Relaxed structures from a DFT study of C on Si's site near the interface of SiO2 on the polar faces of 4H-SiC

They can include metastable forms and reference structures, such as a clean host or a free molecule. Learned potentials proposed many of the starting structures, and made any amorphous part.

A periodic cell (C183H16O126Si239, charge +1, net moment 1 μB), relaxed in HSE06:
564
Lattice="10.6704 11.089 0 -11.524 11.089 0 -0.8096 0.6209 25.9901" pbc="T T T"
C 4.057 4.632 0.51
C 3.631 15.723 0.515
C 3.166 7.624 0.634
C 2.74 18.714 0.642
C 0.967 5.299 0.732
C -4.944 6.863 0.717
C 6.154 6.862 0.71
C -2.826 9.032 0.715
C 8.272 9.031 0.712
C -3.562 12.135 0.745
C 7.536 12.136 0.743
C -6.591 12.722 0.662
C 4.507 12.723 0.658
C 0.542 16.389 0.736
C 1.885 2.38 0.776
C -1.085 3.051 0.805
C -1.915 6.067 0.817
C 0.179 8.289 0.814
C -5.793 9.817 0.795
C 5.304 9.818 0.788
C -8.781 10.56 0.777
C 2.317 10.561 0.77
C -0.674 11.203 0.781
C 10.423 11.202 0.782
C 1.46 13.47 0.775
C -1.51 14.14 0.805
C -4.492 14.977 0.788
C 6.604 14.98 0.792
C -2.34 17.156 0.815
C -0.245 19.379 0.819
Si 2.749 5.851 1.173
Si -7.898 13.986 1.242
Si 3.2 13.987 1.242
Si 2.324 16.941 1.181
Si -6.223 8.086 1.343
Si 4.874 8.086 1.332
Si 1.892 8.819 1.346
Si -4.065 10.327 1.283
Si 7.033 10.328 1.275
Si -5.789 16.216 1.294
Si 5.307 16.219 1.303
Si 0.605 3.579 1.397
Si -2.362 4.32 1.401
Si -0.228 6.584 1.444
Si -3.246 7.322 1.358
Si -1.118 9.5 1.386
Si -7.064 11.043 1.374
Si 4.033 11.045 1.365
Si -10.066 11.75 1.394
Si 1.032 11.751 1.391
Si -4.929 13.264 1.361
Si 6.169 13.265 1.36
Si 0.18 14.668 1.397
Si -2.787 15.408 1.398
Si -0.654 17.673 1.446
Si -3.671 18.409 1.351
Si 1.467 19.907 1.356
Si -1.544 20.589 1.387
Si -1.892 12.454 1.51
Si 9.205 12.454 1.51
C 2.747 5.841 3.125
C 2.323 16.931 3.135
C -3.223 7.319 3.242
C -6.221 8.072 3.227
C 4.876 8.072 3.217
C 1.902 8.805 3.234
C -4.064 10.313 3.202
C 7.034 10.315 3.194
C 4.034 11.038 3.244
C -4.931 13.24 3.247
C 6.166 13.241 3.246
C -7.905 13.987 3.171
C 3.193 13.987 3.171
C -5.797 16.198 3.196
C 5.299 16.2 3.204
C -3.648 18.407 3.235
C 1.477 19.893 3.244
C 0.618 3.608 3.275
C -2.363 4.357 3.273
C -0.223 6.571 3.298
C -1.099 9.521 3.268
C -7.063 11.036 3.252
C -10.057 11.757 3.274
C 1.041 11.756 3.271
C -1.923 12.476 3.344
C 9.174 12.477 3.345
C 0.192 14.697 3.275
C -2.789 15.446 3.271
C -0.649 17.66 3.3
C -1.526 20.61 3.27
Si 2.34 4.125 3.823
Si 4.445 6.337 3.809
Si 1.495 7.071 3.848
Si -4.507 8.572 3.84
Si 6.594 8.573 3.822
Si -6.216 14.476 3.844
Si 4.881 14.477 3.847
Si 1.914 15.214 3.827
Si 4.019 17.43 3.829
Si 0.209 1.895 3.929
Si -0.654 4.844 3.897
Si -3.662 5.595 3.859
Si -1.518 7.804 3.892
Si -7.492 9.307 3.872
Si 3.602 9.31 3.853
Si 0.616 10.026 3.881
Si -2.373 10.75 3.905
Si 8.724 10.751 3.902
Si -5.354 11.518 3.868
Si 5.743 11.518 3.86
Si -8.34 12.267 3.862
Si 2.757 12.269 3.858
Si -0.217 12.984 3.926
Si -3.227 13.722 3.895
Si 7.87 13.723 3.895
Si -1.08 15.932 3.897
Si -4.088 16.683 3.851
Si 1.069 18.16 3.858
Si -1.944 18.892 3.89
Si 0.191 21.114 3.886
C 2.342 4.126 5.737
C 4.45 6.339 5.712
C 1.493 7.073 5.746
C -4.508 8.566 5.74
C 6.592 8.567 5.72
C 3.603 9.307 5.745
C -6.213 14.471 5.747
C 4.885 14.469 5.748
C 1.917 15.212 5.739
C -4.085 16.686 5.745
C 4.025 17.432 5.733
C 0.199 1.897 5.803
C -0.656 4.85 5.775
C -3.657 5.596 5.75
C -1.513 7.807 5.774
C -7.491 9.304 5.766
C 0.621 10.029 5.778
C -2.373 10.754 5.786
C 8.721 10.754 5.785
C -5.354 11.507 5.761
C 5.742 11.505 5.755
C -8.341 12.262 5.764
C 2.758 12.26 5.764
C -0.226 12.985 5.8
C -3.228 13.722 5.775
C 7.868 13.721 5.776
C -1.083 15.938 5.775
C 1.064 18.161 5.754
C -1.942 18.896 5.775
C 0.193 21.118 5.78
Si 4.883 8.067 6.313
Si -5.797 16.202 6.346
Si -3.663 18.417 6.349
Si 0.638 3.63 6.382
Si -2.372 4.362 6.374
Si 2.762 5.844 6.368
Si -0.218 6.579 6.367
Si -3.234 7.328 6.363
Si -6.213 8.066 6.372
Si 1.908 8.798 6.375
Si -1.087 9.53 6.4
Si -4.082 10.278 6.398
Si 7.012 10.276 6.385
Si -7.06 11.026 6.392
Si 4.037 11.024 6.378
Si -10.043 11.757 6.405
Si 1.054 11.757 6.401
Si -1.945 12.484 6.386
Si 9.149 12.485 6.388
Si -4.938 13.228 6.379
Si 6.157 13.227 6.376
Si -7.912 13.98 6.384
Si 3.187 13.98 6.389
Si 0.213 14.717 6.381
Si -2.797 15.45 6.371
Si 5.301 16.2 6.362
Si 2.335 16.931 6.386
Si -0.645 17.666 6.373
Si 1.481 19.886 6.391
Si -1.514 20.62 6.398
C -0.208 6.584 8.244
C -3.233 7.334 8.238
C 4.885 8.065 8.194
C -5.802 16.21 8.241
C 5.299 16.199 8.245
C -3.672 18.427 8.237
C 0.647 3.633 8.262
C -2.366 4.358 8.252
C 2.764 5.846 8.278
C -6.21 8.064 8.267
C -9.19 8.796 8.281
C 1.915 8.798 8.278
C -1.078 9.534 8.286
C -4.08 10.283 8.29
C 7.009 10.274 8.289
C -7.061 11.022 8.288
C 4.036 11.012 8.289
C -10.044 11.76 8.293
C 1.053 11.759 8.291
C -1.947 12.483 8.258
C 9.145 12.478 8.262
C -4.944 13.224 8.264
C 6.153 13.211 8.259
C -7.911 13.976 8.283
C 3.189 13.967 8.289
C 0.216 14.718 8.259
C -2.797 15.452 8.25
C 2.331 16.928 8.284
C -0.648 17.672 8.252
C -1.514 20.625 8.282
Si -1.058 3.107 8.848
Si -1.932 6.117 8.823
Si -1.486 14.198 8.848
Si 6.564 14.944 8.835
Si -4.534 14.957 8.833
Si -2.372 17.207 8.825
Si -5.378 17.937 8.828
Si 1.055 5.353 8.907
Si -4.931 6.83 8.888
Si -7.907 7.564 8.916
Si 3.21 7.572 8.851
Si 0.207 8.298 8.899
Si -2.797 9.047 8.902
Si -5.786 9.784 8.922
Si 5.303 9.759 8.863
Si -8.763 10.522 8.916
Si 2.328 10.527 8.91
Si -11.76 11.268 8.906
Si -0.665 11.269 8.906
Si -3.649 12.012 8.915
Si 7.441 12.003 8.917
Si -6.641 12.741 8.939
Si 4.46 12.733 8.94
Si -9.614 13.49 8.923
Si 1.482 13.492 8.923
Si -7.492 15.692 8.909
Si 3.608 15.693 8.918
Si 0.622 16.435 8.911
Si -0.228 19.39 8.9
Si -3.223 20.137 8.899
C -1.043 3.092 10.708
C -1.92 6.123 10.67
C -1.482 14.195 10.707
C 6.556 14.922 10.684
C -4.566 14.994 10.683
C -2.422 17.236 10.674
C 1.093 5.375 10.814
C -4.925 6.825 10.783
C 5.981 7.008 10.798
C -7.901 7.561 10.82
C 3.434 7.638 10.828
C 0.255 8.289 10.79
C -2.784 9.047 10.795
C 5.247 9.529 10.846
C -5.781 9.782 10.824
C -8.767 10.523 10.802
C 2.319 10.534 10.796
C -11.765 11.275 10.795
C -0.669 11.28 10.795
C -3.651 12.031 10.822
C 7.42 11.966 10.826
C -9.615 13.5 10.825
C 1.477 13.501 10.827
C -7.49 15.688 10.812
C 3.612 15.68 10.823
C 0.606 16.437 10.817
C -0.234 19.385 10.787
C -3.219 20.139 10.791
C -6.644 12.742 10.865
C 4.464 12.679 10.868
C 4.89 8.056 10.967
Si -2.364 4.354 11.088
Si -2.807 15.459 11.092
Si -5.325 5.086 11.386
Si 2.829 5.862 11.448
Si -0.239 6.566 11.396
Si -3.208 7.3 11.385
Si -9.197 8.795 11.416
Si 1.967 8.819 11.421
Si -1.059 9.543 11.389
Si 7.003 10.21 11.448
Si -4.071 10.287 11.437
Si -10.05 11.765 11.404
Si 1.037 11.774 11.405
Si -4.928 13.278 11.446
Si -5.805 16.234 11.387
Si -0.71 17.659 11.393
Si -3.699 18.442 11.397
Si -1.501 20.635 11.392
Si -1.518 1.412 11.451
Si 0.617 3.631 11.454
Si -6.192 8.057 11.463
Si 4.005 10.927 11.488
Si -7.071 10.997 11.48
Si -1.941 12.523 11.452
Si 6.176 13.236 11.453
Si -7.925 13.983 11.499
Si 3.175 13.967 11.5
Si 0.169 14.715 11.456
Si 2.332 16.925 11.451
C -2.357 4.34 12.81
C -2.791 15.434 12.813
C -5.279 5.079 13.263
C 2.797 5.87 13.344
C -0.277 6.533 13.293
C -3.192 7.269 13.277
C -9.219 8.795 13.287
C 1.9 8.796 13.292
C -1.075 9.556 13.253
C -4.075 10.284 13.322
C 7.012 10.267 13.336
C -10.046 11.769 13.258
C 1.047 11.768 13.257
C -5.714 16.194 13.264
C -0.721 17.622 13.287
C -3.643 18.371 13.292
C -1.507 20.65 13.255
C -1.516 1.453 13.42
C 0.567 3.63 13.4
C -6.175 8.054 13.401
C -7.076 10.981 13.401
C 4.017 10.971 13.405
C -1.942 12.545 13.425
C -4.904 13.276 13.37
C 6.194 13.263 13.379
C 0.133 14.716 13.406
C 2.355 16.945 13.352
C -7.942 14.014 13.455
C 3.156 14.007 13.456
Si -0.903 4.794 13.838
Si -3.459 5.437 13.786
Si -1.498 7.814 13.839
C 4.921 8.075 13.794
Si -1.334 15.884 13.841
Si -3.889 16.531 13.793
Si -1.924 18.909 13.839
Si -2.741 2.883 13.869
Si -6.542 6.297 13.917
Si 1.428 7.073 13.89
Si -10.476 10.048 13.878
Si 0.616 10.048 13.873
Si -2.366 10.775 13.921
Si 8.737 10.778 13.924
Si -3.171 13.974 13.87
Si 0.991 18.159 13.887
Si 0.227 1.874 13.985
Si 2.247 4.2 14.032
Si 4.544 6.278 13.971
Si -4.43 8.528 13.955
Si 6.696 8.541 14.049
Si -7.541 9.213 14.031
Si -5.353 11.524 13.963
Si 5.74 11.52 13.969
Si -8.362 12.236 13.96
Si 2.729 12.24 13.954
Si -0.204 12.963 13.993
Si -6.176 14.505 13.951
Si 4.922 14.503 13.957
Si 1.816 15.286 14.039
Si 3.523 9.253 14.121
C -2.374 4.407 15.126
C -2.81 15.501 15.129
H 1.286 7.139 15.339
H 0.823 18.224 15.333
O -6.304 6.158 15.542
O -1.551 7.944 15.467
O -10.428 10.217 15.52
O 0.659 10.212 15.514
O -2.353 10.51 15.548
O -1.941 19.043 15.468
O 0.428 1.661 15.643
O 1.997 4.5 15.642
O 4.758 6.095 15.589
O -4.098 8.564 15.582
O -7.777 8.936 15.644
O 8.772 10.526 15.554
O -5.456 11.55 15.578
O 5.632 11.531 15.581
O -8.574 12.119 15.587
O 2.525 12.105 15.58
O 0.006 12.743 15.649
O -6.001 14.692 15.58
O 5.085 14.717 15.584
O 7.064 8.575 15.659
O 3.228 9.004 15.728
O 1.561 15.569 15.652
Si -2.602 9.002 16.12
H -2.389 4.447 16.211
Si -9.998 11.634 16.216
Si 1.102 11.623 16.216
H -2.828 15.539 16.214
Si -2.959 20.112 16.154
Si -6.351 15.941 16.546
Si 4.755 16.001 16.514
H -0.706 1.777 17.084
Si 2.396 5.116 17.099
O 2.45 6.731 17.106
Si -8.029 8.244 17.107
Si 5.787 11.849 17.146
Si -5.307 11.851 17.147
H -1.129 12.862 17.088
Si 1.968 16.221 17.09
O 2.012 17.836 17.075
Si 3.041 8.243 17.166
O -4.067 12.864 17.327
O 7.021 12.871 17.32
O -7.665 15.597 17.414
O 3.447 15.656 17.393
O -4.832 5.276 17.646
O -2.338 8.948 17.684
O -6.632 12.584 17.74
O 4.455 12.565 17.736
O -5.267 16.318 17.67
O -2.688 20.049 17.717
O -6.572 8.19 17.788
O 4.518 8.202 17.802
O -9.881 11.487 17.814
O 1.236 11.467 17.811
O -1.085 1.549 17.941
O -5.054 10.415 17.861
O 6.06 10.419 17.861
O -1.501 12.64 17.95
O 2.032 9.049 18.135
O -9.031 9.092 18.052
O 1.491 4.566 18.318
O 1.078 15.678 18.324
Si -2.913 13.247 18.391
Si 8.177 13.252 18.384
O -2.383 3.785 18.504
O -2.808 14.869 18.512
Si -5.53 9.071 18.635
Si 5.578 9.08 18.635
O -2.149 6.486 18.709
O -2.576 17.57 18.708
Si -2.709 7.993 18.931
Si -9.628 10.312 18.934
Si -3.116 19.083 18.94
O -4.319 8.078 19.024
Si 1.464 10.319 18.963
O -4.727 19.178 19.001
Si 4.119 13.311 19.14
Si -5.226 5.042 19.243
Si -6.983 13.305 19.153
O -8.547 13.679 19.289
O 2.558 13.695 19.276
Si -5.652 16.117 19.273
O 5.046 14.58 19.412
Si -2.406 5.078 19.482
O -6.067 14.575 19.465
Si -2.828 16.164 19.487
Si 1.873 3.7 19.652
H -6.274 5.944 19.711
O 0.051 10.065 19.685
Si 1.455 14.803 19.651
H -6.693 17.037 19.725
O -0.364 21.102 19.657
O -3.346 12.549 19.784
O 7.747 12.555 19.778
O -6.239 9.54 19.993
O 4.874 9.56 19.993
O -3.882 5.233 20.124
O -4.301 16.319 20.138
O 0.517 3.002 20.192
O -8.59 10.646 20.152
O 2.514 10.663 20.166
O 0.101 14.1 20.189
O -2.056 8.606 20.258
O -6.565 12.233 20.273
O 4.536 12.252 20.275
O -2.481 19.676 20.285
O -1.318 4.852 20.645
O -1.736 15.945 20.647
Si -7.043 10.752 20.668
Si 4.064 10.768 20.67
Si -1.022 9.699 20.833
Si -1.434 20.777 20.824
O 2.424 4.658 20.866
O 2.008 15.751 20.873
Si -0.521 3.599 21.294
O -1.871 10.977 21.341
O 9.246 10.979 21.31
Si -2.859 12.261 21.29
Si 8.246 12.255 21.279
Si -0.94 14.69 21.294
O -1.562 2.463 21.741
O -1.984 13.555 21.738
O 1.053 6.698 21.764
O 0.633 17.79 21.768
O -0.249 9.011 22.078
O -0.662 20.106 22.08
Si 1.652 5.245 22.171
O -6.582 10.677 22.22
O 4.52 10.687 22.221
O -4.187 12.042 22.21
O 6.923 12.026 22.205
Si 1.231 16.337 22.176
O 0.411 4.219 22.487
O -0.01 15.309 22.488
Si 0.193 7.632 22.766
Si -0.226 18.725 22.769
Si -5.479 11.528 23.066
Si 5.627 11.531 23.067
O -1.124 6.787 23.225
O -1.545 17.88 23.226
O 2.537 5.492 23.504
O 2.111 16.586 23.512
O -6.308 12.65 23.849
O 4.801 12.66 23.845
O -2.269 4.462 24.131
O 1.146 7.918 24.05
O -2.692 15.552 24.132
O 0.722 19.009 24.056
O -7.401 14.788 24.245
O 3.694 14.791 24.244
O -1.338 2.034 24.343
O -6.021 5.996 24.331
O -7.163 8.187 24.292
O -4.421 8.248 24.309
O 3.933 8.187 24.285
O 2.378 10.118 24.349
O -4.931 10.653 24.296
O 6.167 10.654 24.299
O -1.768 13.122 24.341
O -6.45 17.084 24.324
O -4.848 19.337 24.303
O -8.716 10.12 24.358
O -2.386 10.378 24.364
O -11.099 11.249 24.358
O -0.002 11.253 24.354
O -8.903 12.676 24.392
O 2.202 12.673 24.384
O -2.812 21.469 24.36
Si -1.507 5.875 24.493
Si -1.928 16.966 24.493
Si -7.845 16.262 24.611
Si 3.253 16.265 24.616
Si -5.781 7.517 24.84
Si 5.316 7.516 24.832
Si -8.658 8.565 24.782
Si 2.437 8.564 24.773
Si -3.785 9.677 24.85
Si 7.314 9.676 24.846
Si -7.447 13.292 24.766
Si 3.655 13.294 24.761
Si -9.6 11.324 24.924
Si 1.498 11.325 24.917
Si -1.466 11.631 24.908
Si 9.632 11.631 24.909
Si -2.3 3.123 25.071
Si -2.727 14.212 25.071
O -0.101 5.661 25.314
O -0.524 16.752 25.317
O -2.541 6.764 25.377
O -4.077 13.233 25.362
O 7.021 13.234 25.361
O -2.963 17.856 25.375
H 0.992 3.009 25.672
H -0.654 8.864 25.71
H -6.632 10.449 25.693
H 4.465 10.451 25.686
H 0.567 14.101 25.671
H -5.27 15.582 25.684
H 5.825 15.589 25.688
H -1.073 19.954 25.715
